Relaxed structures: C2/m Ga4GeO8(20-1) on R-3 CaPtF6(12-32)

3 cells of Ga4GeO8(20-1) on 1 of CaPtF6(12-32), with [112] along [2-201]; the film is strained by +3.2% and −4.7% in the plane and +1.1% along its normal. The learned potential PET-MAD placed the film on the substrate, for up to three pairs of terminations. DFT then relaxed up to 6 Å on each side of the interface, with the rest of the substrate held and the rest of the film rigid, and the same atoms of each slab alone.

The interface (12 Ca, 72 F, 36 Ga, 9 Ge, 72 O and 12 Pt atoms), relaxed in r2SCAN+rVV10:
213
Lattice="7.685 0 0 2.3397 8.9031 0 0 0 53.76" pbc="T T F"
F 2.44 6.225 7.272
F 7.499 6.769 8.088
F 9.304 8.85 8.102
Pt 9.299 7.024 8.788
F 3.867 0.51 8.916
Ca 5.672 7.256 9.292
F 3.431 7.234 9.478
F 1.224 1.139 9.616
F 2.972 3.144 9.633
F 1.569 5.308 9.701
Ca 6.758 1.123 10.22
F 8.409 7.9 10.319
Pt 2.967 1.415 10.412
F 7.036 3.335 10.639
F 6.673 6.039 10.787
F 4.742 1.658 11.148
F 4.544 4.574 11.114
F 5.281 8.496 11.251
Ca 2.381 4.566 11.739
F 2.088 2.293 11.884
Pt 6.286 4.558 11.96
F 7.492 0.6 12.306
F 2.671 6.781 12.29
F 8.046 4.637 12.761
F 7.756 7.787 12.791
F 5.89 3.074 13.129
F 5.535 5.806 13.233
Ca 5.681 8.025 13.54
Pt 9.524 8.025 13.54
F 3.655 1.333 13.895
F 3.154 4.081 13.972
F 1.092 2.356 14.33
F 3.588 8.239 14.369
F 9.21 6.514 14.727
F 6.369 0.359 14.804
Pt 2.841 2.57 15.159
Ca 6.683 2.57 15.159
F 6.997 4.782 15.514
F 6.496 7.53 15.591
F 4.433 5.804 15.95
F 4.59 2.784 15.988
F 2.527 1.059 16.347
F 2.026 3.807 16.424
Ca 2.34 6.019 16.779
Pt 6.182 6.019 16.779
F 2.654 8.23 17.134
F 7.498 2.075 17.21
F 5.435 0.35 17.569
F 7.931 6.233 17.608
F 5.869 4.508 17.966
F 5.367 7.255 18.043
Ca 3.342 0.564 18.398
Pt 7.184 0.564 18.398
F 3.655 2.776 18.753
F 3.154 5.524 18.83
F 1.248 0.778 19.227
F 1.092 3.798 19.188
F 9.21 7.956 19.585
F 6.369 1.801 19.662
Pt 2.841 4.012 20.017
Ca 6.683 4.012 20.017
F 4.156 0.069 20.449
F 6.997 6.224 20.372
F 4.59 4.227 20.846
F 4.433 7.247 20.808
F 2.527 2.501 21.205
F 2.026 5.249 21.282
Ca 2.341 7.43 21.608
Pt 6.18 7.472 21.62
F 7.724 0.75 21.817
F 7.429 3.49 22.107
F 5.264 1.964 22.389
F 7.928 7.638 22.428
F 5.866 5.97 22.808
F 5.378 8.734 22.864
Pt 7.023 1.922 23.178
F 3.823 4.267 23.322
Ca 3.271 2.038 23.51
F 8.778 5.036 23.793
F 3.075 7.083 23.796
F 1.073 1.748 24.048
F 6.61 0.338 24.201
F 6.416 3.143 24.576
Pt 2.827 5.293 24.63
Ca 6.725 5.366 24.74
F 2.604 3.517 25.334
F 6.9 7.506 25.276
F 4.536 1.356 25.365
F 4.56 5.559 25.5
F 1.74 6.396 25.824
F 4.79 8.888 25.832
Ca 2.618 8.591 25.852
Pt 6.559 8.837 26.639
F 8.405 8.793 27.193
O 1.226 1.729 27.691
O 2.331 4.677 27.747
O 3.136 7.695 27.821
F 6.114 7.373 27.9
F 3.988 1.309 28.017
Ga 1.78 3.205 28.567
Ga 2.579 6.188 28.632
Ga 1.014 0.313 28.763
O 7.246 0.602 29.848
O 8.077 3.559 29.81
O 8.848 6.549 29.8
O 3.15 2.987 29.945
O 3.977 5.953 29.929
O 2.402 0.03 29.98
Ga 5.665 7.232 30.041
Ga 4.08 1.304 30.073
O 5.581 2.564 30.112
O 6.369 5.495 30.104
Ga 4.838 4.265 30.201
O 7.14 8.485 30.199
Ge 7.202 2.205 30.894
Ge 8.009 5.164 30.852
Ge 8.765 8.133 30.915
O 1.108 1.833 31.679
O 1.909 4.815 31.666
O 2.685 7.782 31.675
Ga 1.81 0.106 31.934
Ga 2.54 3.069 31.913
Ga 3.354 6.058 31.933
O 3.553 1.369 32.029
O 7.109 3.79 32.031
O 7.902 6.741 32.046
O 5.124 7.28 32.013
O 6.332 0.833 32.071
O 4.342 4.336 32.063
Ga 4.964 1.107 33.227
Ga 5.779 4.065 33.242
Ga 6.539 7.037 33.216
O 1.586 0.179 33.859
O 2.366 3.147 33.859
O 3.146 6.115 33.859
O 5.286 2.607 34.22
O 6.066 5.574 34.22
O 6.846 8.542 34.22
Ga 1.899 1.677 34.859
Ga 2.679 4.644 34.859
Ga 3.459 7.612 34.859
O 8.149 1.99 35.947
O 8.929 4.957 35.947
O 9.709 7.925 35.947
O 3.303 1.425 36.06
Ga 5.021 2.666 36.149
O 4.083 4.393 36.06
Ga 5.801 5.634 36.149
O 4.862 7.36 36.06
Ga 6.58 8.601 36.149
O 5.706 0.939 36.441
O 6.486 3.907 36.441
O 7.266 6.874 36.441
Ge 7.34 0.604 37.105
Ge 8.12 3.572 37.105
Ge 8.899 6.54 37.105
O 1.283 0.251 37.773
O 2.063 3.219 37.773
O 2.843 6.187 37.773
Ga 2.749 1.494 38.061
O 4.469 2.732 38.148
Ga 3.529 4.462 38.061
O 5.249 5.7 38.148
Ga 4.309 7.429 38.061
O 6.029 8.668 38.148
O 7.311 2.183 38.264
O 8.091 5.151 38.264
O 8.871 8.119 38.264
Ga 5.875 2.488 39.353
Ga 6.655 5.456 39.353
Ga 7.435 8.424 39.353
O 2.483 1.56 39.991
O 3.263 4.528 39.991
O 4.043 7.495 39.991
O 5.403 1.02 40.352
O 6.183 3.988 40.352
O 6.962 6.955 40.352
Ga 2.014 0.096 40.986
Ga 2.794 3.064 40.986
Ga 3.574 6.032 40.986
O 4.249 2.796 42.138
O 5.029 5.764 42.138
O 5.809 8.731 42.138
O 0.726 0.358 42.248
O 1.506 3.325 42.248
O 2.286 6.293 42.248
Ga 5.272 1.076 42.288
Ga 6.052 4.044 42.288
Ga 6.832 7.011 42.288
O 6.716 2.307 42.525
O 7.495 5.275 42.525
O 8.275 8.243 42.525
Ge 0.583 1.952 43.41
Ge 1.363 4.92 43.41
Ge 2.143 7.888 43.41
Ga 3.747 2.866 44.013
Ga 4.527 5.834 44.013
Ga 5.306 8.802 44.013
O 4.621 1.169 44.222
O 2.22 1.609 44.175
O 5.401 4.136 44.222
O 2.999 4.577 44.175
O 6.181 7.104 44.222
O 3.779 7.545 44.175
O 7.393 0.583 44.457
O 8.173 3.55 44.457
O 8.953 6.518 44.457
Ga 5.95 0.895 45.653
Ga 6.729 3.863 45.653
Ga 7.509 6.83 45.653
O 6.128 2.434 46.489
O 6.908 5.402 46.489
O 7.688 8.37 46.489

The strained slab of C2/m Ga4GeO8(20-1) alone (36 Ga, 9 Ge and 72 O atoms), relaxed in r2SCAN+rVV10:
117
Lattice="7.685 0 0 2.3397 8.9031 0 0 0 32" pbc="T T F"
O 1.66 1.73 6.628
O 2.44 4.698 6.628
O 3.22 7.666 6.628
Ga 1.054 0.303 7.458
Ga 1.835 3.271 7.459
Ga 2.614 6.238 7.459
O 7.292 0.617 8.65
O 8.073 3.585 8.651
O 8.852 6.553 8.651
O 2.372 0.032 8.893
O 5.555 2.559 8.935
O 3.152 2.999 8.893
O 6.335 5.527 8.935
O 3.932 5.967 8.893
O 7.115 8.495 8.935
Ga 4.028 1.301 9.092
Ga 4.808 4.269 9.092
Ga 5.588 7.237 9.092
Ge 7.195 2.219 9.695
Ge 7.976 5.187 9.695
Ge 8.755 8.155 9.695
O 1.06 1.862 10.585
O 1.84 4.83 10.586
O 2.619 7.798 10.585
Ga 1.723 0.125 10.819
Ga 2.503 3.092 10.819
Ga 3.283 6.06 10.819
O 6.268 0.844 10.856
O 7.048 3.812 10.856
O 7.829 6.779 10.856
O 3.527 1.369 10.967
O 4.306 4.337 10.966
O 5.087 7.305 10.967
Ga 4.984 1.105 12.119
Ga 5.763 4.073 12.119
Ga 6.544 7.041 12.119
O 1.593 0.181 12.754
O 2.372 3.149 12.754
O 3.152 6.117 12.754
O 5.292 2.609 13.114
O 6.072 5.577 13.114
O 6.852 8.544 13.114
Ga 1.906 1.679 13.754
Ga 2.686 4.646 13.754
Ga 3.465 7.614 13.754
O 8.155 1.992 14.841
O 8.935 4.959 14.841
O 9.715 7.927 14.841
O 3.309 1.427 14.955
Ga 5.027 2.668 15.044
O 4.089 4.395 14.955
Ga 5.807 5.636 15.044
O 4.869 7.362 14.955
Ga 6.587 8.604 15.044
O 5.713 0.941 15.336
O 6.493 3.909 15.336
O 7.273 6.877 15.336
Ge 7.346 0.606 15.999
Ge 8.126 3.574 15.999
Ge 8.906 6.542 15.999
O 1.289 0.254 16.667
O 2.069 3.221 16.667
O 2.849 6.189 16.667
Ga 2.756 1.496 16.956
O 4.475 2.735 17.043
Ga 3.536 4.464 16.956
O 5.255 5.702 17.043
Ga 4.316 7.431 16.956
O 6.035 8.67 17.043
O 7.318 2.186 17.159
O 8.098 5.153 17.159
O 8.878 8.121 17.159
Ga 5.882 2.49 18.248
Ga 6.662 5.458 18.248
Ga 7.441 8.426 18.248
O 2.489 1.562 18.886
O 3.269 4.53 18.886
O 4.049 7.498 18.886
O 5.409 1.022 19.246
O 6.189 3.99 19.246
O 6.969 6.957 19.246
Ga 2.021 0.098 19.881
Ga 2.801 3.066 19.881
Ga 3.581 6.034 19.881
O 4.256 2.798 21.033
O 5.036 5.766 21.033
O 5.816 8.733 21.033
O 0.733 0.36 21.142
O 1.513 3.327 21.142
O 2.292 6.295 21.142
Ga 5.278 1.078 21.183
Ga 6.058 4.046 21.183
Ga 6.838 7.014 21.183
O 6.722 2.309 21.419
O 7.502 5.277 21.419
O 8.282 8.245 21.419
Ge 0.589 1.954 22.304
Ge 1.369 4.922 22.304
Ge 2.149 7.89 22.304
Ga 3.753 2.869 22.908
Ga 4.533 5.836 22.908
Ga 5.313 8.804 22.908
O 4.627 1.171 23.116
O 2.226 1.611 23.07
O 5.407 4.138 23.116
O 3.006 4.579 23.07
O 6.187 7.106 23.116
O 3.786 7.547 23.07
O 7.4 0.585 23.352
O 8.179 3.552 23.352
O 8.959 6.52 23.352
Ga 5.956 0.897 24.547
Ga 6.736 3.865 24.547
Ga 7.516 6.832 24.547
O 6.134 2.436 25.384
O 6.914 5.404 25.384
O 7.694 8.372 25.384
